Relaxed structures from a DFT study of interstitial F at the coincidence interface of C54 TiSi2(001) with Ti-terminated TiN(111)

They can include metastable forms and reference structures, such as a clean host or a free molecule. Learned potentials proposed many of the starting structures, and made any amorphous part.

A periodic cell (FN57Si84Ti118), relaxed in r2SCAN with the first 59 atoms held:
260
Lattice="11.873 4.1324 0 2.3153 12.3972 0 -0.4881 -0.3071 22.7451" pbc="T T T"
N 1.489 0.721 18.71
N 5.993 2.881 18.668
N 3.136 3.07 18.7
N 7.623 5.269 18.695
N 4.684 5.479 18.718
N 9.222 7.666 18.739
N 3.45 8.088 18.72
N 10.833 10.036 18.676
N 7.937 10.29 18.726
N 2.166 10.709 18.737
N 12.441 12.46 18.709
N 9.554 12.662 18.678
N 6.671 12.865 18.701
N 11.152 15.067 18.676
N 10.489 5.062 18.759
N 1.853 5.725 18.753
N 12.097 7.457 18.769
N 6.315 7.886 18.763
N 5.061 10.464 18.775
Ti 6.109 4.567 19.762
Ti 10.93 11.698 19.77
Ti 0.026 -0.016 19.913
Ti 4.564 2.109 19.883
Ti 1.655 2.391 19.912
Ti 8.968 4.285 19.94
Ti 7.717 6.919 19.888
Ti 4.81 7.104 19.927
Ti 12.232 9.164 19.925
Ti 9.324 9.356 19.869
Ti 3.497 9.743 19.923
Ti 8.077 11.992 19.931
Ti 5.141 12.143 19.874
Ti 12.467 14.15 19.894
Ti 9.672 14.332 19.906
Ti 3.227 4.673 19.955
Ti 10.572 6.721 20.025
Ti 1.941 7.447 19.95
Ti 6.492 9.552 20.028
Si 1.203 1.204 22.134
Si 3.486 2.709 22.093
Si 8.522 5.519 22.101
Si 6.182 6.657 22.086
Si 1.659 9.376 22.079
Si 10.833 9.557 22.088
Si 8.543 10.79 22.101
Si 3.856 11.013 22.117
Si 8.488 13.602 22.071
Si 10.798 15.091 22.109
Si 3.765 5.577 22.229
Si 1.316 6.602 22.236
Ti 6.071 3.892 22.257
Ti 1.279 3.96 22.319
Ti 10.782 3.991 22.339
Ti 3.899 8.213 22.34
Ti 8.494 8.15 22.325
Ti 6.212 12.269 22.303
Ti 10.915 12.4 22.256
Si 10.831 6.714 22.496
Si 6.184 9.599 22.482
Ti 5.407 2.239 1.52
Ti 12.544 14.633 1.529
Si 3.064 3.649 1.626
Si 7.844 3.636 1.589
Si 5.352 4.987 1.597
Ti 7.788 6.362 1.613
Si 3.02 9.086 1.633
Ti 10.167 10.5 1.595
Si 3.052 11.877 1.621
Si 7.832 11.853 1.646
Si 12.594 11.898 1.595
Si 10.099 13.243 1.573
Si 5.336 13.25 1.592
Ti 0.695 2.206 1.713
Si 10.116 5.007 1.683
Ti 3.033 6.368 1.676
Si 5.467 7.748 1.702
Si 10.155 7.75 1.716
Si 7.793 9.096 1.708
Si 12.488 9.106 1.673
Ti 5.379 10.521 1.698
Si 5.455 3.612 3.723
Si 10.185 11.912 3.728
Si 7.7 13.255 3.725
Si 12.46 13.257 3.733
Ti 10.119 14.631 3.741
Si 0.631 0.807 3.81
Ti 3.043 2.232 3.75
Si 0.693 3.627 3.784
Si 10.217 3.61 3.765
Si 7.747 4.948 3.772
Si 3.003 4.972 3.776
Ti 5.41 6.336 3.79
Ti 10.163 6.349 3.822
Si 7.811 7.726 3.801
Si 3.056 7.753 3.785
Si 5.372 9.101 3.796
Si 10.138 9.125 3.764
Ti 3.006 10.496 3.775
Ti 7.77 10.506 3.787
Ti 12.525 10.523 3.761
Si 5.42 11.918 3.793
Si 8.978 9.743 5.849
Ti 8.937 12.559 5.846
Si 4.282 1.573 5.89
Si 1.813 2.879 5.874
Si 6.557 2.928 5.884
Ti 4.218 4.289 5.89
Ti 8.982 4.278 5.927
Si 6.639 5.647 5.934
Si 1.857 5.691 5.873
Si 11.398 5.656 5.947
Si 4.176 7.033 5.894
Si 8.913 6.99 5.935
Ti 1.817 8.449 5.885
Ti 6.579 8.395 5.912
Ti 11.325 8.411 5.877
Si 4.226 9.815 5.889
Si 6.537 11.162 5.903
Si 11.283 11.187 5.871
Ti 4.191 12.551 5.929
Si 11.357 13.963 5.901
Si 13.634 15.302 5.939
Si 8.92 11.053 7.892
Si 8.981 13.972 7.944
Ti 1.848 4.279 7.967
Si 4.217 5.696 8.043
Si 1.766 7.042 7.981
Si 11.271 7.056 8.018
Ti 4.2 8.42 8.004
Si 6.642 9.814 8.016
Si 11.318 9.819 7.956
Si 4.144 11.14 8.026
Ti 6.558 12.584 8.005
Si 1.885 1.56 8.056
Si 4.167 2.926 8.062
Ti 6.574 4.273 8.144
Si 9.024 5.671 8.097
Si 6.531 6.997 8.057
Ti 8.95 8.4 8.054
Si 1.872 9.785 8.08
Ti 11.291 12.551 8.074
Si 11.262 15.274 8.091
Ti 11.381 4.285 8.151
Si 8.302 12.226 9.809
Si 12.446 9.058 9.93
Ti 5.347 10.393 10.042
Ti 0.558 2.255 10.109
Ti 5.519 2.255 10.104
Ti 2.868 6.281 10.089
Si 5.446 7.799 10.145
Ti 10.132 10.497 10.109
Ti 7.689 6.156 10.163
Si 3.001 8.892 10.234
Ti 12.597 14.753 10.163
Si 3.076 1.124 10.273
Si 7.859 3.504 10.332
Si 2.866 3.583 10.313
Si 10.146 7.849 10.319
Si 7.842 8.819 10.35
Si 3.286 11.853 10.333
Si 12.493 11.864 10.335
Si 10.17 5.036 10.358
Si 5.102 5.117 10.364
Si 10.402 13.204 10.433
F 6.593 11.209 11.342
Ti 12.189 9.126 12.399
Ti 8.157 11.982 12.449
Ti 8.989 4.331 12.527
Ti 6.195 4.517 12.55
Ti 3.296 4.792 12.52
Ti 10.592 6.67 12.508
Ti 4.848 7.099 12.486
Ti 1.993 7.434 12.515
Ti 6.45 9.511 12.515
Ti 3.56 9.862 12.489
Ti 5.154 12.16 12.507
Ti 9.701 14.38 12.53
Ti -0.081 0.024 12.566
Ti 4.456 2.165 12.558
Ti 1.656 2.384 12.554
Ti 7.735 6.978 12.639
Ti 9.342 9.314 12.565
Ti 10.963 11.741 12.578
Ti 12.553 14.095 12.672
N 2.984 1.412 13.736
N 0.124 1.671 13.73
N 4.628 3.829 13.713
N 1.733 4.065 13.666
N 9.109 6.006 13.748
N 6.226 6.213 13.722
N 3.347 6.446 13.716
N 10.733 8.379 13.701
N 4.947 8.815 13.682
N 2.108 9.058 13.727
N 12.36 10.778 13.689
N 9.449 11.002 13.714
N 6.577 11.216 13.742
N 3.665 11.468 13.733
N 8.182 13.61 13.703
N 7.514 3.605 13.769
N 7.828 8.628 13.76
N 11.051 13.398 13.766
N 12.67 15.783 13.763
Ti 5.982 2.88 14.93
Ti 3.109 3.103 14.943
Ti 4.734 5.493 14.938
Ti 1.846 5.706 14.91
Ti 12.103 7.459 14.924
Ti 3.457 8.112 14.935
Ti 10.849 10.057 14.913
Ti 7.952 10.273 14.948
Ti 5.057 10.487 14.942
Ti 9.564 12.667 14.938
Ti 6.677 12.882 14.935
Ti 1.49 0.714 14.955
Ti 10.482 5.063 14.963
Ti 7.607 5.279 14.958
Ti 9.228 7.68 14.967
Ti 6.33 7.888 14.965
Ti 2.198 10.711 14.968
Ti 12.462 12.446 14.96
Ti 11.18 15.064 14.977
N -0.008 -0.008 16.239
N 4.485 2.151 16.208
N 1.605 2.382 16.223
N 8.994 4.344 16.232
N 6.1 4.552 16.21
N 3.218 4.77 16.209
N 10.612 6.727 16.23
N 7.725 6.948 16.232
N 4.833 7.162 16.224
N 1.965 7.374 16.215
N 12.224 9.118 16.208
N 9.337 9.329 16.223
N 6.446 9.547 16.229
N 3.577 9.766 16.233
N 10.947 11.717 16.208
N 8.056 11.941 16.213
N 5.184 12.154 16.218
N 12.571 14.121 16.232
N 9.675 14.329 16.214
Ti 2.984 1.428 17.49
Ti 0.115 1.662 17.528
Ti 7.491 3.61 17.469
Ti 4.592 3.826 17.472
Ti 1.725 4.046 17.512
Ti 9.105 6 17.519
Ti 6.208 6.222 17.487
Ti 3.34 6.425 17.504
Ti 10.726 8.388 17.506
Ti 7.818 8.602 17.526
Ti 4.954 8.83 17.533
Ti 2.063 9.044 17.501
Ti 12.338 10.778 17.476
Ti 9.442 10.983 17.467
Ti 6.562 11.205 17.512
Ti 3.685 11.437 17.5
Ti 11.063 13.394 17.477
Ti 8.185 13.604 17.479
Ti 12.686 15.793 17.522

A periodic cell (FN57Si84Ti118), relaxed in r2SCAN with the first 59 atoms held:
260
Lattice="11.873 4.1324 0 2.3153 12.3972 0 -0.4881 -0.3071 22.7451" pbc="T T T"
N 1.489 0.721 18.71
N 5.993 2.881 18.668
N 3.136 3.07 18.7
N 7.623 5.269 18.695
N 4.684 5.479 18.718
N 9.222 7.666 18.739
N 3.45 8.088 18.72
N 10.833 10.036 18.676
N 7.937 10.29 18.726
N 2.166 10.709 18.737
N 12.441 12.46 18.709
N 9.554 12.662 18.678
N 6.671 12.865 18.701
N 11.152 15.067 18.676
N 10.489 5.062 18.759
N 1.853 5.725 18.753
N 12.097 7.457 18.769
N 6.315 7.886 18.763
N 5.061 10.464 18.775
Ti 6.109 4.567 19.762
Ti 10.93 11.698 19.77
Ti 0.026 -0.016 19.913
Ti 4.564 2.109 19.883
Ti 1.655 2.391 19.912
Ti 8.968 4.285 19.94
Ti 7.717 6.919 19.888
Ti 4.81 7.104 19.927
Ti 12.232 9.164 19.925
Ti 9.324 9.356 19.869
Ti 3.497 9.743 19.923
Ti 8.077 11.992 19.931
Ti 5.141 12.143 19.874
Ti 12.467 14.15 19.894
Ti 9.672 14.332 19.906
Ti 3.227 4.673 19.955
Ti 10.572 6.721 20.025
Ti 1.941 7.447 19.95
Ti 6.492 9.552 20.028
Si 1.203 1.204 22.134
Si 3.486 2.709 22.093
Si 8.522 5.519 22.101
Si 6.182 6.657 22.086
Si 1.659 9.376 22.079
Si 10.833 9.557 22.088
Si 8.543 10.79 22.101
Si 3.856 11.013 22.117
Si 8.488 13.602 22.071
Si 10.798 15.091 22.109
Si 3.765 5.577 22.229
Si 1.316 6.602 22.236
Ti 6.071 3.892 22.257
Ti 1.279 3.96 22.319
Ti 10.782 3.991 22.339
Ti 3.899 8.213 22.34
Ti 8.494 8.15 22.325
Ti 6.212 12.269 22.303
Ti 10.915 12.4 22.256
Si 10.831 6.714 22.496
Si 6.184 9.599 22.482
Ti 5.423 2.266 1.516
Ti 12.557 14.658 1.528
Si 3.08 3.676 1.622
Si 7.861 3.669 1.587
Si 5.371 5.014 1.602
Ti 7.805 6.391 1.615
Si 3.036 9.113 1.638
Ti 10.182 10.524 1.591
Si 3.066 11.899 1.623
Si 7.846 11.879 1.646
Si 12.611 11.922 1.592
Si 5.351 13.275 1.592
Si 10.115 13.272 1.569
Ti 0.711 2.232 1.712
Si 10.13 5.037 1.682
Ti 3.05 6.394 1.678
Si 5.483 7.774 1.707
Si 10.173 7.783 1.717
Si 7.806 9.124 1.712
Si 12.499 9.129 1.673
Ti 5.394 10.546 1.703
Ti 3.066 2.266 3.748
Si 5.49 3.64 3.719
Si 10.21 11.944 3.713
Si 7.724 13.288 3.711
Si 12.493 13.291 3.731
Ti 10.149 14.664 3.733
Si 0.659 0.838 3.814
Si 10.244 3.644 3.757
Si 0.723 3.658 3.782
Si 3.027 5.001 3.773
Si 7.768 4.986 3.776
Ti 5.433 6.368 3.803
Ti 10.187 6.386 3.821
Si 3.085 7.785 3.79
Si 7.834 7.764 3.81
Si 5.398 9.132 3.808
Si 10.148 9.165 3.771
Ti 3.037 10.527 3.783
Ti 7.798 10.54 3.794
Ti 12.553 10.552 3.758
Si 5.443 11.954 3.795
Si 11.324 11.267 5.838
Ti 8.975 12.609 5.825
Si 4.328 1.641 5.874
Si 1.851 2.923 5.89
Si 6.612 2.957 5.892
Ti 4.266 4.34 5.873
Ti 9.02 4.333 5.92
Si 1.888 5.73 5.874
Si 11.435 5.715 5.94
Si 4.214 7.088 5.913
Si 8.949 7.054 5.938
Ti 1.855 8.502 5.889
Ti 6.607 8.451 5.931
Ti 11.357 8.46 5.862
Si 9.009 9.824 5.89
Si 4.263 9.866 5.921
Si 6.566 11.212 5.893
Ti 4.231 12.615 5.941
Si 11.391 14.019 5.887
Si 13.675 15.369 5.925
Si 6.67 5.71 5.956
Si 11.298 9.909 7.888
Si 8.982 11.219 7.934
Si 9.04 13.964 7.941
Si 4.246 2.964 8.033
Ti 1.876 4.332 7.987
Si 4.188 5.707 8.005
Si 1.796 7.086 7.98
Si 11.311 7.126 8.001
Ti 4.223 8.474 8.047
Si 6.66 9.885 8.024
Ti 6.58 12.643 7.975
Si 1.952 1.628 8.105
Ti 6.62 4.33 8.122
Ti 11.42 4.339 8.138
Si 9.065 5.708 8.071
Si 6.641 7.082 8.081
Ti 8.959 8.47 8.089
Si 1.925 9.892 8.052
Si 4.192 11.196 8.062
Ti 11.359 12.612 8.054
Si 11.292 15.336 8.078
Si 12.323 9.216 9.86
Si 7.892 11.957 9.913
Ti 5.612 2.191 10.073
Ti 0.515 2.257 10.103
Si 5.434 6.004 10.11
Ti 2.915 6.353 10.105
Ti 10.157 10.537 10.089
Ti 5.586 10.741 10.104
Ti 7.914 6.311 10.162
Si 2.774 8.996 10.183
Ti 12.564 14.772 10.162
Si 7.866 3.605 10.299
Si 10.142 7.915 10.331
Si 7.816 9.189 10.347
Si 3.329 11.911 10.333
Si 10.178 13.137 10.341
Si 5.557 13.405 10.313
Si 10.201 5.02 10.355
Si 12.441 11.946 10.367
Si 2.338 3.863 10.467
Si 5.133 8.358 10.45
F 4.787 3.673 11.225
Ti 12.192 9.083 12.375
Ti 8.085 11.925 12.4
Ti 8.987 4.335 12.522
Ti 6.179 4.535 12.472
Ti 10.58 6.664 12.497
Ti 1.979 7.408 12.546
Ti 6.42 9.509 12.526
Ti 3.58 9.829 12.456
Ti 5.14 12.142 12.542
Ti 9.715 14.365 12.504
Ti -0.088 0.011 12.556
Ti 4.47 2.124 12.566
Ti 1.644 2.376 12.559
Ti 3.269 4.785 12.59
Ti 4.842 7.095 12.572
Ti 9.334 9.3 12.564
Ti 10.949 11.731 12.558
Ti 7.717 6.958 12.673
Ti 12.564 14.083 12.661
N 2.992 1.405 13.742
N 0.116 1.656 13.727
N 7.495 3.611 13.735
N 4.628 3.816 13.743
N 1.731 4.053 13.702
N 6.227 6.188 13.74
N 10.728 8.368 13.701
N 4.94 8.81 13.73
N 2.11 9.047 13.722
N 12.346 10.761 13.679
N 9.44 10.988 13.697
N 6.563 11.204 13.681
N 3.657 11.447 13.73
N 11.045 13.389 13.738
N 8.183 13.592 13.688
N 9.105 5.999 13.754
N 3.333 6.438 13.752
N 7.828 8.624 13.759
N 12.667 15.774 13.757
Ti 1.486 0.701 14.949
Ti 5.99 2.873 14.925
Ti 1.835 5.699 14.933
Ti 12.099 7.449 14.924
Ti 10.848 10.053 14.909
Ti 7.939 10.27 14.934
Ti 5.06 10.481 14.933
Ti 9.559 12.662 14.914
Ti 6.682 12.86 14.925
Ti 3.104 3.079 14.955
Ti 10.477 5.056 14.961
Ti 7.602 5.269 14.961
Ti 4.734 5.488 14.962
Ti 9.223 7.675 14.972
Ti 6.335 7.885 14.978
Ti 3.445 8.102 14.954
Ti 2.199 10.701 14.96
Ti 12.454 12.445 14.952
Ti 11.177 15.051 14.96
N -0.01 -0.015 16.236
N 4.488 2.14 16.202
N 1.601 2.375 16.226
N 8.991 4.336 16.226
N 6.1 4.542 16.211
N 3.211 4.762 16.217
N 10.61 6.72 16.232
N 7.725 6.941 16.238
N 4.83 7.157 16.235
N 1.955 7.371 16.225
N 12.214 9.111 16.213
N 9.333 9.327 16.217
N 6.445 9.546 16.235
N 3.574 9.765 16.236
N 10.941 11.713 16.2
N 8.055 11.935 16.207
N 5.185 12.148 16.216
N 12.565 14.119 16.226
N 9.675 14.322 16.204
Ti 2.984 1.425 17.49
Ti 0.115 1.659 17.527
Ti 7.49 3.606 17.466
Ti 4.592 3.823 17.474
Ti 1.721 4.045 17.516
Ti 9.106 5.998 17.521
Ti 6.209 6.218 17.491
Ti 3.338 6.424 17.513
Ti 10.725 8.385 17.506
Ti 7.819 8.6 17.528
Ti 4.952 8.828 17.534
Ti 2.056 9.042 17.502
Ti 12.333 10.777 17.477
Ti 9.439 10.981 17.462
Ti 6.562 11.203 17.514
Ti 3.683 11.435 17.5
Ti 11.06 13.392 17.472
Ti 8.185 13.601 17.473
Ti 12.684 15.789 17.518

A slab (FN57Si84Ti118, net moment 9.6 μB), relaxed in r2SCAN with the first 59 atoms held:
260
Lattice="11.873 4.1324 0 2.3153 12.3972 0 0 0 33.44" pbc="T T F"
N 5.993 2.881 12.629
N 10.833 10.036 12.637
N 9.554 12.662 12.638
N 11.152 15.067 12.637
N 1.489 0.721 12.671
N 3.136 3.07 12.661
N 10.489 5.062 12.72
N 7.623 5.269 12.656
N 4.684 5.479 12.679
N 1.853 5.725 12.714
N 12.097 7.457 12.729
N 9.222 7.666 12.7
N 6.315 7.886 12.724
N 3.45 8.088 12.681
N 7.937 10.29 12.687
N 5.061 10.464 12.736
N 2.166 10.709 12.698
N 12.441 12.46 12.67
N 6.671 12.865 12.661
Ti 6.109 4.567 13.722
Ti 10.93 11.698 13.731
Ti 4.564 2.109 13.843
Ti 7.717 6.919 13.849
Ti 9.324 9.356 13.83
Ti 5.141 12.143 13.834
Ti 1.655 2.391 13.873
Ti 8.968 4.285 13.901
Ti 3.227 4.673 13.916
Ti 4.81 7.104 13.888
Ti 1.941 7.447 13.91
Ti 12.232 9.164 13.885
Ti 3.497 9.743 13.884
Ti 8.077 11.992 13.892
Ti 2.341 12.381 13.874
Ti 12.467 14.15 13.855
Ti 9.672 14.332 13.866
Ti 10.572 6.721 13.986
Ti 6.492 9.552 13.988
Si 6.182 6.657 16.047
Si 10.833 9.557 16.049
Si 13.532 13.508 16.039
Si 8.488 13.602 16.032
Si 1.203 1.204 16.094
Si 3.486 2.709 16.054
Si 8.522 5.519 16.061
Si 8.543 10.79 16.062
Si 3.856 11.013 16.078
Si 10.798 15.091 16.07
Ti 6.071 3.892 16.218
Si 3.765 5.577 16.19
Si 1.316 6.602 16.196
Ti 10.915 12.4 16.217
Ti 1.279 3.96 16.28
Ti 10.782 3.991 16.3
Ti 3.899 8.213 16.301
Ti 8.494 8.15 16.286
Ti 6.212 12.269 16.264
Si 6.184 9.599 16.443
Si 10.831 6.714 16.457
F 2.197 10.714 5.212
Ti 4.491 2.156 6.501
Ti 1.606 2.364 6.519
Ti 8.97 4.349 6.518
Ti 6.103 4.554 6.5
Ti 3.221 4.764 6.503
Ti 10.603 6.715 6.519
Ti 7.717 6.944 6.51
Ti 4.834 7.167 6.521
Ti 1.956 7.351 6.521
Ti 12.214 9.107 6.51
Ti 9.335 9.328 6.501
Ti 6.447 9.552 6.521
Ti 3.582 9.764 6.498
Ti 10.957 11.727 6.509
Ti 8.075 11.942 6.506
Ti 5.213 12.169 6.524
Ti 2.313 12.39 6.495
Ti 12.559 14.115 6.49
Ti 9.696 14.338 6.507
N 12.685 15.788 7.649
N 2.99 1.433 7.676
N 7.483 3.607 7.668
N 4.602 3.824 7.665
N 1.722 4.038 7.673
N 11.983 5.79 7.68
N 9.103 6.003 7.68
N 6.217 6.219 7.672
N 3.339 6.433 7.676
N 10.716 8.385 7.674
N 7.834 8.606 7.674
N 4.962 8.819 7.68
N 2.076 9.043 7.652
N 12.329 10.778 7.675
N 9.451 10.994 7.666
N 6.574 11.212 7.678
N 3.692 11.435 7.657
N 11.058 13.389 7.667
N 8.186 13.609 7.664
Ti 1.486 0.702 8.902
Ti 5.985 2.881 8.886
Ti 3.103 3.096 8.899
Ti 10.486 5.055 8.908
Ti 7.599 5.277 8.896
Ti 4.716 5.49 8.894
Ti 1.841 5.704 8.907
Ti 12.098 7.443 8.909
Ti 9.216 7.666 8.909
Ti 6.332 7.885 8.911
Ti 3.455 8.103 8.908
Ti 10.831 10.053 8.895
Ti 7.948 10.269 8.904
Ti 5.066 10.487 8.906
Ti 2.189 10.711 8.889
Ti 12.447 12.453 8.888
Ti 9.568 12.665 8.885
Ti 6.684 12.881 8.899
Ti 11.186 15.061 8.891
N 4.486 2.151 10.166
N 1.603 2.373 10.187
N 8.99 4.335 10.173
N 6.099 4.553 10.162
N 3.215 4.766 10.179
N 10.603 6.719 10.189
N 7.721 6.941 10.188
N 4.83 7.161 10.184
N 1.955 7.379 10.178
N 12.215 9.108 10.186
N 9.33 9.321 10.185
N 6.447 9.543 10.194
N 3.569 9.767 10.187
N 10.948 11.721 10.165
N 8.06 11.937 10.173
N 5.183 12.152 10.182
N 12.567 14.126 10.169
N 9.679 14.333 10.156
N 14.18 16.513 10.186
Ti 7.494 3.609 11.425
Ti 4.593 3.826 11.432
Ti 6.208 6.224 11.444
Ti 12.337 10.778 11.443
Ti 9.437 10.984 11.431
Ti 11.063 13.397 11.428
Ti 8.186 13.605 11.438
Ti 2.983 1.427 11.451
Ti 1.724 4.045 11.483
Ti 11.985 5.787 11.489
Ti 9.107 5.996 11.474
Ti 3.337 6.427 11.472
Ti 10.722 8.379 11.473
Ti 7.82 8.6 11.485
Ti 4.952 8.829 11.498
Ti 2.057 9.045 11.456
Ti 6.562 11.204 11.477
Ti 3.68 11.435 11.459
Ti 12.685 15.79 11.472
Ti 4.931 1.941 18.238
Ti 12.07 14.345 18.238
Si 7.369 3.344 18.294
Si 2.59 3.351 18.34
Si 4.871 4.685 18.309
Ti 7.311 6.073 18.319
Si 2.542 8.797 18.339
Ti 9.693 10.209 18.312
Si 2.58 11.59 18.326
Si 12.118 11.603 18.306
Si 4.855 12.962 18.309
Si 9.622 12.951 18.288
Si 9.637 4.721 18.384
Ti 2.557 6.073 18.389
Ti 12.09 6.053 18.427
Si 4.993 7.457 18.404
Si 9.683 7.468 18.428
Si 7.315 8.813 18.421
Si 12.008 8.812 18.392
Ti 4.904 10.231 18.41
Si 7.357 11.56 18.36
Si 4.995 3.319 20.443
Si 9.721 11.626 20.449
Si 7.242 12.961 20.447
Si 12.006 12.967 20.436
Ti 9.652 14.344 20.445
Si 0.164 0.521 20.523
Ti 2.573 1.944 20.486
Si 2.533 4.678 20.499
Si 7.272 4.662 20.471
Ti 4.94 6.047 20.496
Ti 9.694 6.063 20.528
Si 7.336 7.445 20.506
Si 2.59 7.471 20.491
Si 12.093 7.475 20.514
Si 4.907 8.807 20.504
Si 9.661 8.838 20.501
Ti 2.546 10.208 20.483
Ti 7.304 10.22 20.514
Ti 12.067 10.228 20.484
Si 4.959 11.633 20.508
Si 12.069 15.72 20.457
Si 1.353 2.625 22.627
Si 6.114 2.622 22.607
Ti 3.767 3.998 22.605
Ti 8.524 4.008 22.601
Si 1.403 5.388 22.626
Si 6.17 5.383 22.634
Si 8.464 6.744 22.612
Si 3.712 6.751 22.589
Ti 6.119 8.137 22.628
Ti 10.865 8.136 22.626
Si 3.767 9.534 22.596
Si 8.52 9.524 22.607
Si 6.069 10.893 22.636
Si 10.826 10.892 22.576
Ti 3.727 12.279 22.637
Ti 8.484 12.282 22.59
Ti 13.228 12.283 22.601
Si 6.139 13.657 22.602
Si 10.888 13.677 22.559
Si 13.192 15.031 22.63
Si 10.937 5.393 22.651
Si 3.757 2.615 24.733
Si 3.727 5.416 24.721
Si 8.491 5.406 24.735
Ti 3.741 8.138 24.716
Ti 8.479 8.131 24.734
Si 10.873 9.566 24.728
Si 3.758 10.857 24.739
Si 8.473 10.867 24.724
Ti 10.878 12.289 24.699
Si 8.549 13.643 24.74
Si 10.865 14.999 24.716
Si 1.414 1.273 24.759
Ti 1.365 4.003 24.811
Ti 6.134 3.997 24.827
Ti 10.911 4.013 24.84
Si 1.307 6.761 24.751
Si 6.052 6.761 24.769
Si 10.813 6.772 24.776
Si 6.176 9.531 24.772
Ti 6.117 12.288 24.799
Si 13.305 13.649 24.752
Ti 5.029 1.945 26.83
Si 11.875 8.859 26.847
Si 7.466 11.584 26.841
Si 2.755 3.242 26.886
Si 7.537 3.191 26.861
Si 4.748 4.825 26.863
Si 9.509 4.816 26.876
Ti 7.231 6.049 26.871
Ti 2.476 6.057 26.873
Ti 12.034 6.082 26.853
Si 4.857 7.521 26.931
Si 9.646 7.49 26.931
Si 2.61 8.756 26.921
Si 7.317 8.755 26.908
Ti 4.999 10.218 26.898
Ti 9.667 10.21 26.905
Si 2.74 11.465 26.871
Si 12.014 11.658 26.893
Si 9.731 12.921 26.907
Si 4.76 13.033 26.901
Ti 12.127 14.358 26.859
